Relaxed structures from a DFT study of these cases:
- a top Hf atom (originally bonded to 6 O) carrying 2 acac (the surface has 2 H on its O atoms) on bare monoclinic HfO2(-111)
- a top Hf atom (originally bonded to 6 O) carrying 3 acac (the surface has 3 H on its O atoms) on bare monoclinic HfO2(-111)
- the reaction Hf(acac)2* + Hacac(g) → Hf(acac)3* + H* (on O) at a top Hf atom (originally bonded to 6 O) on bare monoclinic HfO2(-111)

They can include metastable forms and reference structures, such as a clean host or a free molecule. Learned potentials proposed many of the starting structures, and made any amorphous part.

A slab (C15H24Hf36O78), relaxed in r2SCAN+rVV10 with the first 36 atoms held:
153
Lattice="11.8704 0 0 -4.9449 11.0328 0 0 0 27.5" pbc="T T F"
O 7.925 3.174 6
O 2.319 6.852 6
O -3.286 10.529 6
O 10.59 0.415 6.448
O 4.985 4.093 6.448
O -0.62 7.771 6.448
O 4.385 0.5 6.553
O -1.22 4.177 6.553
O 5.045 7.855 6.553
O 8.164 0.628 6.949
Hf 9.442 2.306 6.904
O 2.559 4.306 6.949
Hf 3.837 5.984 6.904
O -3.046 7.983 6.949
Hf -1.768 9.662 6.904
O 1.771 1.988 7.136
O 8.036 5.665 7.136
O 2.431 9.343 7.136
Hf 3.791 2.556 7.16
Hf -1.815 6.234 7.16
Hf 4.451 9.911 7.16
Hf 6.25 0.095 7.445
Hf 0.579 0.316 7.425
Hf 0.645 3.773 7.445
Hf 6.844 3.994 7.425
Hf 6.91 7.45 7.445
Hf 1.239 7.671 7.425
O 5.826 2.099 7.943
O 0.221 5.776 7.943
O 6.486 9.454 7.943
O -0.571 2.208 8.154
O 5.695 5.886 8.154
O 0.089 9.564 8.154
O 8.513 3.061 8.492
O 2.908 6.738 8.492
O -2.697 10.416 8.492
O 3.722 2.909 9.123
O -1.88 6.541 9.133
O 4.405 10.287 9.133
O 6.645 0.179 9.502
O 1.034 3.844 9.501
O 7.298 7.516 9.501
O 0.247 0.291 9.731
O 6.499 3.948 9.729
O 0.879 7.614 9.736
Hf 5.496 2.036 10.046
Hf 6.122 9.383 10.043
Hf -0.125 5.707 10.075
O 4.211 0.432 10.163
O -1.379 4.087 10.247
O 4.865 7.793 10.163
Hf -0.278 2.262 10.252
Hf 5.973 5.934 10.276
Hf 0.384 9.601 10.251
Hf 8.541 3.507 10.513
O 4.04 5.367 10.549
Hf 2.914 7.216 10.476
O -1.578 9.03 10.535
Hf -2.657 10.882 10.452
O 9.686 1.684 10.622
Hf -2.803 7.423 10.744
Hf 8.387 0.082 10.784
Hf 2.816 3.788 10.77
O 2.428 9.211 11.022
O 1.729 1.88 11.102
O 8.005 5.49 11.068
O -3.987 9.265 11.236
O 7.268 1.933 11.264
O 1.617 5.563 11.286
O 4.463 2.854 11.592
O -1.126 6.541 11.665
O 5.173 10.212 11.67
O 0.369 10.024 12.242
O 5.955 6.418 12.307
O -0.307 2.649 12.479
O 3.238 7.25 12.525
O -2.366 10.927 12.531
H 10.79 2.064 12.733
O 8.861 3.658 12.761
O -3.214 7.348 12.834
O 8.01 0.007 12.879
O 2.531 3.722 12.986
Hf 1.542 1.662 13.197
Hf 7.642 5.413 13.2
Hf 2.05 9.135 13.278
Hf -3.667 9.337 13.267
O 0.256 0.125 13.445
Hf 7.638 2.013 13.422
O 6.435 3.782 13.353
Hf 1.894 5.74 13.404
O 0.809 7.473 13.351
O 5.647 1.346 13.63
Hf 4.535 3.007 13.695
Hf 5.142 10.602 13.721
Hf -1.183 6.966 13.762
Hf 4.868 7.252 13.839
Hf -0.572 10.739 13.83
O 9.705 1.612 13.859
O 0.002 5.067 13.915
O 6.38 8.767 13.913
O -1.847 9.018 14.202
O 3.879 9.042 14.29
O 3.219 1.478 14.36
Hf -1.407 3.682 14.444
O 9.35 5.456 14.379
O 3.411 6.036 14.676
O 0.96 9.885 14.74
O 6.373 6.09 14.859
O 0.491 2.431 14.991
H 5.985 5.295 15.283
O 7.473 2.192 15.464
O 4.613 3.911 15.484
H 4.078 4.739 15.492
O -0.392 7.293 15.696
O 5.837 10.854 15.747
C 0.979 2.063 16.153
O 9.99 2.517 16.263
H 2.705 3.271 16.348
H 5.662 0.389 16.352
O -1.176 4.827 16.365
H 7.112 8.67 16.466
C 6.868 10.773 16.461
C 7.257 1.712 16.64
C 0.874 0.786 16.691
H 5.165 2.064 16.701
H 8.14 4.294 16.685
H 1.192 4.049 16.829
H -1.127 9.694 16.833
C 1.751 3.109 16.869
C -0.829 7.594 16.858
C 5.871 1.272 16.963
C -1.976 5.465 17.106
H 0.524 9.204 17.135
C 7.066 9.479 17.203
C 9.577 2.088 17.363
C -0.512 8.964 17.372
H 1.531 0.614 17.536
C 8.543 4.917 17.48
C 8.262 1.63 17.584
C -1.64 6.742 17.595
H 7.85 5.732 17.683
H 6.183 9.278 17.816
H -3.908 9.465 17.82
H 1.965 2.839 17.902
H 5.77 1.004 18.014
H -0.54 2.781 18.392
H 8.613 4.301 18.379
H -0.706 9.056 18.441
H -2.172 7.139 18.45
H 8.009 1.267 18.571
C 10.501 2.098 18.558
H 10.903 1.098 18.738
H 9.951 2.391 19.453

A slab (C15H24Hf36O78), relaxed in r2SCAN+rVV10 with the first 36 atoms held:
153
Lattice="11.8704 0 0 -4.9449 11.0328 0 0 0 27.5" pbc="T T F"
O 7.925 3.174 6
O 2.319 6.852 6
O -3.286 10.529 6
O 10.59 0.415 6.448
O 4.985 4.093 6.448
O -0.62 7.771 6.448
O 4.385 0.5 6.553
O -1.22 4.177 6.553
O 5.045 7.855 6.553
O 8.164 0.628 6.949
Hf 9.442 2.306 6.904
O 2.559 4.306 6.949
Hf 3.837 5.984 6.904
O -3.046 7.983 6.949
Hf -1.768 9.662 6.904
O 1.771 1.988 7.136
O 8.036 5.665 7.136
O 2.431 9.343 7.136
Hf 3.791 2.556 7.16
Hf -1.815 6.234 7.16
Hf 4.451 9.911 7.16
Hf 6.25 0.095 7.445
Hf 0.579 0.316 7.425
Hf 0.645 3.773 7.445
Hf 6.844 3.994 7.425
Hf 6.91 7.45 7.445
Hf 1.239 7.671 7.425
O 5.826 2.099 7.943
O 0.221 5.776 7.943
O 6.486 9.454 7.943
O -0.571 2.208 8.154
O 5.695 5.886 8.154
O 0.089 9.564 8.154
O 8.513 3.061 8.492
O 2.908 6.738 8.492
O -2.697 10.416 8.492
O 3.722 2.925 9.134
O -1.87 6.555 9.137
O 4.406 10.273 9.12
O 6.63 0.172 9.487
O 1.045 3.851 9.511
O 7.301 7.533 9.498
O 0.259 0.294 9.734
O 6.49 3.961 9.744
O 0.872 7.605 9.738
Hf 6.131 9.385 10.02
Hf 5.492 2.043 10.055
Hf -0.11 5.685 10.061
O 4.205 0.432 10.157
O -1.377 4.093 10.239
O 4.872 7.792 10.186
Hf 0.382 9.594 10.238
Hf -0.28 2.263 10.276
Hf 5.972 5.936 10.292
Hf 8.525 3.515 10.531
Hf 2.914 7.206 10.482
Hf -2.656 10.898 10.465
O 9.676 1.683 10.603
O 4.044 5.367 10.58
O -1.578 9.033 10.575
Hf 8.359 0.117 10.732
Hf -2.827 7.433 10.726
Hf 2.815 3.781 10.806
O 2.428 9.196 10.995
O 1.759 1.876 11.129
O 8.014 5.528 11.062
O 7.243 1.92 11.249
O 1.61 5.577 11.322
O -4.006 9.277 11.271
O 4.469 2.834 11.628
O 5.189 10.245 11.62
O -1.12 6.531 11.669
O 0.407 10.092 12.216
O 5.989 6.406 12.338
O -0.196 2.642 12.397
O 8.789 3.613 12.625
O 3.259 7.277 12.551
O -2.398 10.929 12.565
O 7.998 0.001 12.776
H -1.038 2.822 12.849
O -3.195 7.367 12.83
O 2.567 3.776 13.032
Hf 7.712 5.371 13.214
Hf 2.106 9.168 13.24
Hf 1.528 1.693 13.258
Hf -3.641 9.35 13.3
O 6.457 3.814 13.421
O 0.818 7.542 13.371
Hf 7.759 2.027 13.476
Hf 1.948 5.775 13.458
Hf -1.163 7.037 13.631
Hf 5.139 10.596 13.591
O 0.279 0.138 13.673
Hf 4.592 3.027 13.736
O 5.753 1.381 13.767
Hf -0.506 10.79 13.802
Hf 4.928 7.258 13.862
O 6.407 8.789 13.984
O 9.552 1.344 14.181
O -1.761 9.01 14.197
O 3.285 1.475 14.33
O 0.1 5.314 14.25
O 3.917 9.082 14.291
O -2.453 5.545 14.46
O 3.442 6.098 14.731
O 1.008 9.904 14.724
O 6.408 6.084 14.885
O 0.861 2.528 15.199
H 5.993 5.268 15.245
O 4.63 3.916 15.536
O 7.66 2.557 15.559
H 4.052 4.703 15.585
Hf -1.106 4.814 15.802
H 1.94 0.068 15.884
O -0.835 6.972 16.091
H 6.134 0.447 16.312
C 1.306 2.085 16.312
H 0.27 0.244 16.408
H 0.055 9.306 16.355
C 1.288 0.605 16.575
O 10.291 2.994 16.579
H 5.351 2 16.67
C 7.473 2.031 16.689
C -1.386 7.824 16.893
C 6.174 1.337 16.953
O 0.633 4.906 16.983
C -0.609 9.056 17.183
C 1.825 2.904 17.324
O 9.288 5.276 17.255
H 6.656 5.862 17.442
C 1.604 4.265 17.507
C -2.607 7.602 17.524
H -1.256 9.89 17.456
H 1.596 0.379 17.595
C 9.738 2.514 17.64
C 8.686 6.335 17.63
C 8.44 2.052 17.721
H 2.985 5.815 17.786
H 6.08 1.033 17.995
H 2.478 2.419 18.038
H -3.071 8.429 18.044
H 0.025 8.835 18.051
C 7.342 6.142 18.247
C 2.492 5.062 18.409
H 8.139 1.631 18.67
H -0.364 1.892 18.661
H 6.971 7.044 18.729
C 10.604 2.471 18.863
H 3.252 4.452 18.892
H 7.373 5.31 18.952
H -0.937 3.488 19.095
H 1.898 5.597 19.152
H 10.084 2.054 19.722

A slab (C15H24Hf36O78), relaxed in r2SCAN+rVV10 with the first 36 atoms held:
153
Lattice="11.8704 0 0 -4.9449 11.0328 0 0 0 27.5" pbc="T T F"
O 7.925 3.174 6
O 2.319 6.852 6
O -3.286 10.529 6
O 10.59 0.415 6.448
O 4.985 4.093 6.448
O -0.62 7.771 6.448
O 4.385 0.5 6.553
O -1.22 4.177 6.553
O 5.045 7.855 6.553
O 8.164 0.628 6.949
Hf 9.442 2.306 6.904
O 2.559 4.306 6.949
Hf 3.837 5.984 6.904
O -3.046 7.983 6.949
Hf -1.768 9.662 6.904
O 1.771 1.988 7.136
O 8.036 5.665 7.136
O 2.431 9.343 7.136
Hf 3.791 2.556 7.16
Hf -1.815 6.234 7.16
Hf 4.451 9.911 7.16
Hf 6.25 0.095 7.445
Hf 0.579 0.316 7.425
Hf 0.645 3.773 7.445
Hf 6.844 3.994 7.425
Hf 6.91 7.45 7.445
Hf 1.239 7.671 7.425
O 5.826 2.099 7.943
O 0.221 5.776 7.943
O 6.486 9.454 7.943
O -0.571 2.208 8.154
O 5.695 5.886 8.154
O 0.089 9.564 8.154
O 8.513 3.061 8.492
O 2.908 6.738 8.492
O -2.697 10.416 8.492
O 3.722 2.913 9.122
O -1.88 6.542 9.131
O 4.406 10.292 9.129
O 6.642 0.179 9.499
O 1.032 3.844 9.501
O 7.299 7.516 9.5
O 0.244 0.29 9.725
O 6.498 3.95 9.732
O 0.88 7.616 9.734
Hf 5.496 2.035 10.045
Hf 6.119 9.384 10.043
Hf -0.122 5.715 10.064
O 4.209 0.432 10.155
Hf -0.292 2.254 10.249
O 4.861 7.793 10.152
O -1.375 4.088 10.255
Hf 5.975 5.937 10.278
Hf 0.382 9.604 10.252
Hf 8.538 3.508 10.521
Hf 2.915 7.219 10.475
O -1.576 9.031 10.538
Hf -2.659 10.885 10.453
O 9.69 1.685 10.634
O 4.041 5.368 10.555
Hf -2.803 7.424 10.745
Hf 8.384 0.085 10.778
Hf 2.818 3.79 10.768
O 2.428 9.212 11.018
O 1.713 1.876 11.106
O 8.008 5.493 11.068
O -3.985 9.267 11.233
O 7.263 1.933 11.257
O 1.611 5.56 11.292
O 4.451 2.836 11.592
O -1.126 6.538 11.656
O 5.163 10.21 11.661
O 0.377 10.042 12.241
O 5.967 6.446 12.303
O -0.206 2.878 12.512
H 0.081 3.815 12.52
O 3.251 7.257 12.523
O -2.356 10.931 12.531
O 8.85 3.643 12.747
O -3.207 7.353 12.838
O 8.008 0.023 12.864
O 2.552 3.749 12.993
Hf 1.554 1.675 13.207
Hf 7.645 5.416 13.201
O 6.423 3.797 13.325
O 0.814 7.483 13.341
Hf 2.057 9.148 13.276
Hf -3.661 9.347 13.261
O 0.243 0.164 13.373
Hf 7.628 2.017 13.426
Hf 1.918 5.774 13.419
O 5.65 1.351 13.655
Hf 4.54 3.017 13.695
Hf 5.146 10.656 13.704
Hf -1.181 6.94 13.759
Hf 4.886 7.287 13.838
Hf -0.571 10.736 13.833
O 9.647 1.621 13.948
O 0.006 5.052 13.856
O 6.396 8.795 13.917
O -1.845 9.022 14.202
O 3.893 9.076 14.271
O 3.219 1.483 14.359
Hf -1.442 3.578 14.425
O 9.358 5.422 14.362
O 3.418 6.096 14.7
O 0.967 9.887 14.739
O 6.381 6.106 14.853
O 0.488 2.418 14.992
H 5.988 5.318 15.284
O 7.448 2.31 15.474
O 4.59 3.944 15.467
H 4.069 4.782 15.475
O -0.375 7.27 15.673
O 5.883 10.854 15.723
C 0.986 2.06 16.156
H 5.631 0.441 16.315
O 10.036 2.494 16.33
H 2.676 3.318 16.342
O -1.138 4.792 16.322
C 6.905 10.765 16.448
H 7.165 8.663 16.451
C 7.233 1.756 16.62
C 0.907 0.78 16.687
H 5.136 2.115 16.676
H 8.188 4.271 16.733
H 1.143 4.043 16.844
H -1.105 9.65 16.835
C 5.84 1.32 16.932
C 1.734 3.122 16.872
C -0.778 7.555 16.853
C -1.901 5.414 17.11
H 0.558 9.186 17.109
C 7.094 9.47 17.189
C 9.571 2.001 17.38
C -0.471 8.93 17.363
H 1.561 0.612 17.534
C 8.63 4.869 17.526
C 8.234 1.585 17.554
C -1.542 6.683 17.611
H 7.955 5.685 17.782
H 6.198 9.259 17.778
H -3.895 9.46 17.827
H 1.967 2.85 17.9
H 5.736 1.04 17.979
H 8.732 4.229 18.406
H -0.648 9.017 18.435
H 7.963 1.166 18.513
H -0.533 2.533 18.483
H -2.04 7.061 18.495
C 10.468 1.889 18.591
H 10.81 0.86 18.722
H 9.914 2.16 19.492

A slab (C15H24Hf36O78), relaxed in r2SCAN+rVV10 with the first 36 atoms held:
153
Lattice="11.8704 0 0 -4.9449 11.0328 0 0 0 27.5" pbc="T T F"
O 7.925 3.174 6
O 2.319 6.852 6
O -3.286 10.529 6
O 10.59 0.415 6.448
O 4.985 4.093 6.448
O -0.62 7.771 6.448
O 4.385 0.5 6.553
O -1.22 4.177 6.553
O 5.045 7.855 6.553
O 8.164 0.628 6.949
Hf 9.442 2.306 6.904
O 2.559 4.306 6.949
Hf 3.837 5.984 6.904
O -3.046 7.983 6.949
Hf -1.768 9.662 6.904
O 1.771 1.988 7.136
O 8.036 5.665 7.136
O 2.431 9.343 7.136
Hf 3.791 2.556 7.16
Hf -1.815 6.234 7.16
Hf 4.451 9.911 7.16
Hf 6.25 0.095 7.445
Hf 0.579 0.316 7.425
Hf 0.645 3.773 7.445
Hf 6.844 3.994 7.425
Hf 6.91 7.45 7.445
Hf 1.239 7.671 7.425
O 5.826 2.099 7.943
O 0.221 5.776 7.943
O 6.486 9.454 7.943
O -0.571 2.208 8.154
O 5.695 5.886 8.154
O 0.089 9.564 8.154
O 8.513 3.061 8.492
O 2.908 6.738 8.492
O -2.697 10.416 8.492
O 3.721 2.923 9.126
O -1.861 6.56 9.136
O 4.405 10.278 9.125
O 6.634 0.175 9.493
O 1.032 3.853 9.503
O 7.308 7.534 9.494
O 0.241 0.28 9.723
O 6.492 3.952 9.747
O 0.89 7.615 9.743
Hf -0.114 5.687 10.049
Hf 6.14 9.379 10.011
O 4.199 0.432 10.15
Hf 5.473 2.049 10.078
O 4.876 7.79 10.163
Hf 0.383 9.6 10.243
Hf -0.288 2.257 10.263
O -1.384 4.097 10.253
Hf 5.988 5.921 10.274
Hf 2.937 7.223 10.488
Hf -2.662 10.893 10.457
O 9.666 1.679 10.606
Hf 8.521 3.521 10.557
O 4.049 5.375 10.604
O -1.569 9.033 10.587
Hf 8.356 0.121 10.746
Hf -2.827 7.422 10.734
Hf 2.823 3.761 10.783
O 2.444 9.217 11.021
O 1.73 1.855 11.089
O 8.039 5.522 11.057
O 7.219 1.916 11.273
O 1.616 5.579 11.299
O -3.993 9.286 11.264
O 4.444 2.849 11.639
O 5.18 10.212 11.62
O -1.085 6.548 11.668
O 0.436 10.134 12.213
O 6.051 6.46 12.275
O -0.237 2.648 12.376
O 3.226 7.295 12.575
O -2.387 10.961 12.567
O 8.767 3.57 12.68
O 8.074 0.051 12.84
H -1.076 2.962 12.754
O -3.161 7.388 12.827
O 2.415 3.699 12.95
Hf 1.512 1.718 13.232
Hf 2.124 9.176 13.249
Hf 7.688 5.436 13.316
Hf 1.991 5.739 13.341
Hf -3.597 9.372 13.29
O 6.399 3.853 13.439
O 0.862 7.556 13.422
Hf 7.603 2.079 13.467
Hf -1.127 7.07 13.62
Hf 5.179 10.477 13.577
O 0.259 0.139 13.658
O 5.666 1.492 13.728
Hf -0.487 10.889 13.78
Hf 4.452 3.254 13.863
Hf 5.063 7.128 13.856
O 6.421 8.819 13.909
O 0.177 5.327 14.245
O -1.729 9.038 14.187
O 3.241 1.568 14.328
O 3.789 5.487 14.255
O 3.948 8.999 14.31
O 9.552 1.277 14.356
O -2.361 5.574 14.465
O 1.021 9.977 14.705
O 6.559 6.209 14.79
H 9.979 1.832 15.025
O 0.776 2.479 15.198
O 7.67 2.486 15.576
O 4.742 3.463 15.831
Hf -1 4.892 15.81
H 1.937 0.006 15.872
H 5.288 4.241 15.999
O -0.724 7.01 16.133
H 0.245 0.151 16.332
H 6.353 0.249 16.284
C 1.272 2.016 16.286
H 0.07 9.391 16.346
C 1.247 0.531 16.538
O 10.284 3.026 16.494
H 5.45 1.707 16.714
C 7.535 1.936 16.702
C -1.33 7.878 16.884
C 6.332 1.107 16.969
O 0.77 4.862 16.955
H 6.729 6.101 17.011
O 9.362 5.334 17.25
C -0.569 9.115 17.186
C 1.867 2.808 17.271
C 1.743 4.185 17.429
C -2.589 7.664 17.431
H 3.352 5.511 17.492
C 8.705 6.392 17.52
H -1.223 9.934 17.489
H 1.523 0.304 17.567
C 9.752 2.632 17.619
C 8.5 2.08 17.734
H 2.544 2.298 17.945
C 7.294 6.209 17.95
H -3.1 8.501 17.886
H 6.297 0.755 17.999
H 0.093 8.888 18.031
C 2.754 4.948 18.218
H 7.183 5.29 18.525
H 6.905 7.068 18.495
H 8.228 1.696 18.707
H -0.299 2.294 18.682
C 10.609 2.785 18.835
H 3.428 4.296 18.768
H 2.268 5.665 18.881
H -1.052 3.848 18.985
H 10.126 2.389 19.726

A slab (C15H24Hf36O78), relaxed in r2SCAN+rVV10 with the first 36 atoms held:
153
Lattice="11.8704 0 0 -4.9449 11.0328 0 0 0 27.5" pbc="T T F"
O 7.925 3.174 6
O 2.319 6.852 6
O -3.286 10.529 6
O 10.59 0.415 6.448
O 4.985 4.093 6.448
O -0.62 7.771 6.448
O 4.385 0.5 6.553
O -1.22 4.177 6.553
O 5.045 7.855 6.553
O 8.164 0.628 6.949
Hf 9.442 2.306 6.904
O 2.559 4.306 6.949
Hf 3.837 5.984 6.904
O -3.046 7.983 6.949
Hf -1.768 9.662 6.904
O 1.771 1.988 7.136
O 8.036 5.665 7.136
O 2.431 9.343 7.136
Hf 3.791 2.556 7.16
Hf -1.815 6.234 7.16
Hf 4.451 9.911 7.16
Hf 6.25 0.095 7.445
Hf 0.579 0.316 7.425
Hf 0.645 3.773 7.445
Hf 6.844 3.994 7.425
Hf 6.91 7.45 7.445
Hf 1.239 7.671 7.425
O 5.826 2.099 7.943
O 0.221 5.776 7.943
O 6.486 9.454 7.943
O -0.571 2.208 8.154
O 5.695 5.886 8.154
O 0.089 9.564 8.154
O 8.513 3.061 8.492
O 2.908 6.738 8.492
O -2.697 10.416 8.492
O 3.74 2.893 9.12
O -1.865 6.595 9.135
O 4.394 10.27 9.134
O 6.642 0.176 9.497
O 1.03 3.849 9.488
O 7.301 7.539 9.498
O 0.236 0.266 9.722
O 6.491 3.936 9.749
O 0.891 7.629 9.735
Hf 5.514 2.006 10.043
Hf -0.135 5.699 10.027
Hf 6.144 9.387 10.051
O 4.199 0.429 10.185
Hf -0.291 2.233 10.239
O -1.388 4.101 10.207
Hf 5.984 5.914 10.249
O 4.874 7.784 10.178
Hf 0.381 9.61 10.268
Hf 8.53 3.521 10.544
Hf 2.935 7.224 10.483
Hf -2.681 10.865 10.504
O 9.656 1.683 10.59
O 4.041 5.343 10.569
O -1.552 9.033 10.607
Hf 2.772 3.761 10.702
Hf 8.379 0.105 10.78
Hf -2.856 7.467 10.76
O 8.048 5.532 11.028
O 1.748 1.835 11.066
O 2.431 9.202 11.066
O 7.227 1.908 11.301
O 1.609 5.591 11.265
O -3.991 9.293 11.297
O 4.467 2.837 11.612
O -1.095 6.532 11.65
O 5.173 10.248 11.642
O 6.037 6.392 12.244
O -0.236 2.667 12.278
O 0.447 10.198 12.251
O 3.293 7.205 12.568
H -1.057 2.954 12.71
O 8.785 3.603 12.662
O -2.451 10.94 12.683
O 2.431 3.708 12.813
O 8.066 0.043 12.895
O -3.164 7.39 12.857
Hf 7.689 5.447 13.248
Hf 1.476 1.778 13.269
Hf 2.093 5.699 13.299
Hf 2.077 9.179 13.301
O 6.416 3.854 13.422
O 0.919 7.497 13.413
Hf 7.696 2.081 13.502
Hf -3.58 9.363 13.513
Hf 4.493 3.232 13.556
Hf -1.067 6.997 13.571
O 6.344 8.777 13.688
Hf 5.099 10.453 13.665
O 5.724 1.524 13.836
Hf 5.099 7.117 13.822
O 0.187 0.222 13.866
Hf -0.48 10.886 13.854
O -1.51 8.936 14.022
O 3.889 5.284 14.24
O 9.65 1.376 14.327
O 3.293 1.705 14.308
O 0.304 5.366 14.318
O 3.877 8.924 14.304
O -2.382 5.626 14.458
H 0.187 4.415 14.576
O 6.6 6.217 14.745
O 0.584 2.747 14.807
O 1.009 9.963 14.768
H -2.033 4.817 14.867
O 7.807 2.803 15.509
Hf 11.107 1.674 15.701
O -3.552 9.226 15.655
H 5.632 4.517 16.014
O 5.502 10.571 16.007
O -1.584 3.561 16.206
H 6.208 7.989 16.225
H 5.41 2.761 16.334
H -2.33 7.19 16.384
H 4.442 8.143 16.419
C -2.542 9.319 16.428
C 7.398 3.506 16.472
O 0.945 0.746 16.589
H -0.796 8.111 16.586
C 5.924 3.671 16.655
H 2.687 2.713 16.759
C -1.857 8.052 16.853
C 5.411 8.353 16.881
C -2.047 10.536 16.918
C 2.146 0.693 16.959
C 5.533 9.828 17.051
C 9.677 4.126 17.193
C 8.299 4.154 17.342
H -1.103 10.516 17.448
C 2.738 1.944 17.535
H -0.627 5.482 17.648
H 5.647 3.914 17.68
O 10.593 1.61 17.808
H 5.473 7.832 17.834
H 3.767 1.813 17.864
H -1.906 7.945 17.94
H 7.888 4.724 18.164
C -1.303 4.81 18.182
C 5.637 10.343 18.347
H 2.121 2.282 18.371
C 10.582 0.667 18.662
H -0.684 4.045 18.659
H -1.856 5.361 18.94
H 5.632 9.635 19.163
C 10.548 1.104 20.097
H 9.703 1.78 20.242
H -0.417 1.675 20.318
H 10.472 0.269 20.79

A slab (C15H24Hf36O78), relaxed in r2SCAN+rVV10 with the first 36 atoms held:
153
Lattice="11.8704 0 0 -4.9449 11.0328 0 0 0 27.5" pbc="T T F"
O 7.925 3.174 6
O 2.319 6.852 6
O -3.286 10.529 6
O 10.59 0.415 6.448
O 4.985 4.093 6.448
O -0.62 7.771 6.448
O 4.385 0.5 6.553
O -1.22 4.177 6.553
O 5.045 7.855 6.553
O 8.164 0.628 6.949
Hf 9.442 2.306 6.904
O 2.559 4.306 6.949
Hf 3.837 5.984 6.904
O -3.046 7.983 6.949
Hf -1.768 9.662 6.904
O 1.771 1.988 7.136
O 8.036 5.665 7.136
O 2.431 9.343 7.136
Hf 3.791 2.556 7.16
Hf -1.815 6.234 7.16
Hf 4.451 9.911 7.16
Hf 6.25 0.095 7.445
Hf 0.579 0.316 7.425
Hf 0.645 3.773 7.445
Hf 6.844 3.994 7.425
Hf 6.91 7.45 7.445
Hf 1.239 7.671 7.425
O 5.826 2.099 7.943
O 0.221 5.776 7.943
O 6.486 9.454 7.943
O -0.571 2.208 8.154
O 5.695 5.886 8.154
O 0.089 9.564 8.154
O 8.513 3.061 8.492
O 2.908 6.738 8.492
O -2.697 10.416 8.492
O 3.734 2.89 9.13
O -1.858 6.596 9.131
O 4.391 10.276 9.128
O 6.64 0.17 9.498
O 1.036 3.857 9.494
O 7.299 7.535 9.498
O 0.227 0.277 9.711
O 0.898 7.628 9.733
O 6.494 3.942 9.756
Hf 5.515 2.013 10.045
Hf -0.142 5.7 10.042
Hf 6.143 9.387 10.042
O 4.212 0.431 10.216
Hf -0.289 2.244 10.248
O -1.396 4.103 10.187
O 4.877 7.775 10.173
Hf 6 5.917 10.271
Hf 0.372 9.606 10.26
Hf 2.946 7.196 10.459
Hf -2.693 10.88 10.49
O 9.666 1.68 10.618
Hf 8.527 3.535 10.554
O 4.04 5.341 10.581
O -1.552 9.044 10.586
Hf 2.765 3.752 10.729
Hf -2.848 7.475 10.747
Hf 8.38 0.12 10.772
O 8.068 5.539 11.042
O 1.735 1.837 11.075
O 2.439 9.186 11.054
O 7.219 1.902 11.3
O 1.61 5.595 11.286
O -3.987 9.322 11.259
O 4.481 2.851 11.629
O 5.127 10.195 11.626
O -1.08 6.551 11.66
O -0.204 2.786 12.271
O 6.046 6.389 12.26
O 0.459 10.102 12.285
O 8.769 3.577 12.644
O 3.253 7.247 12.567
O -2.364 10.934 12.648
H -1.029 3.066 12.703
O 2.432 3.7 12.847
O -3.172 7.464 12.806
O 8.047 0.017 12.894
Hf 2.182 9.079 13.18
Hf 1.415 1.788 13.309
Hf 7.787 5.458 13.325
Hf 2.075 5.7 13.324
O 0.178 0.155 13.488
Hf 7.691 2.08 13.512
O 6.437 3.832 13.531
Hf -3.577 9.395 13.475
Hf 4.504 3.219 13.577
Hf -1.142 6.956 13.622
O 0.955 7.517 13.634
Hf 5.131 10.468 13.633
O 5.714 1.454 13.815
Hf 5.131 7.1 13.837
O 6.365 8.775 13.755
Hf -0.568 10.893 13.772
O 3.889 5.301 14.228
O -1.533 8.968 14.165
O 9.64 1.378 14.296
O 3.282 1.678 14.302
O 0.275 5.319 14.26
O 3.891 8.924 14.304
O -2.405 5.695 14.409
H 0.019 4.416 14.529
O 6.61 6.234 14.788
O 0.436 2.559 14.861
O 1.025 9.966 14.875
H 0.731 9.194 15.37
O 7.886 2.741 15.572
O -3.629 9.916 15.576
Hf 10.808 1.833 15.869
H 5.575 4.444 15.966
O 5.452 10.659 16.021
H 8.244 7.35 16.105
H 6.109 8.182 16.136
H 5.445 2.666 16.262
C 7.395 3.524 16.442
O -1.533 3.732 16.43
H -1.999 7.871 16.517
H 4.388 7.995 16.546
C 5.906 3.601 16.589
C -3.434 9.408 16.72
C -3.05 7.964 16.806
C 5.343 8.421 16.871
C 5.174 9.899 17.02
O 0.461 1.148 17.166
C 9.586 4.39 17.23
C 8.2 4.332 17.262
H 5.606 3.818 17.615
O 9.651 1.635 17.744
H -0.88 5.92 17.668
H -3.168 7.575 17.816
H 5.604 7.965 17.826
C -3.546 10.138 17.918
H 7.692 4.97 17.973
C 0.926 0.41 18.084
C -1.535 5.237 18.212
C 4.679 10.369 18.236
C 9.341 0.677 18.508
H -0.888 4.578 18.798
H -3.267 9.613 18.822
H -2.186 5.795 18.88
H 4.438 9.63 18.987
H 1.567 1.928 19.421
C 0.951 1.026 19.457
H 7.652 1.489 19.492
H -0.06 1.343 19.724
C 8.614 1.051 19.768
H 1.339 0.353 20.219
H 9.172 1.828 20.295
H 8.446 0.202 20.428
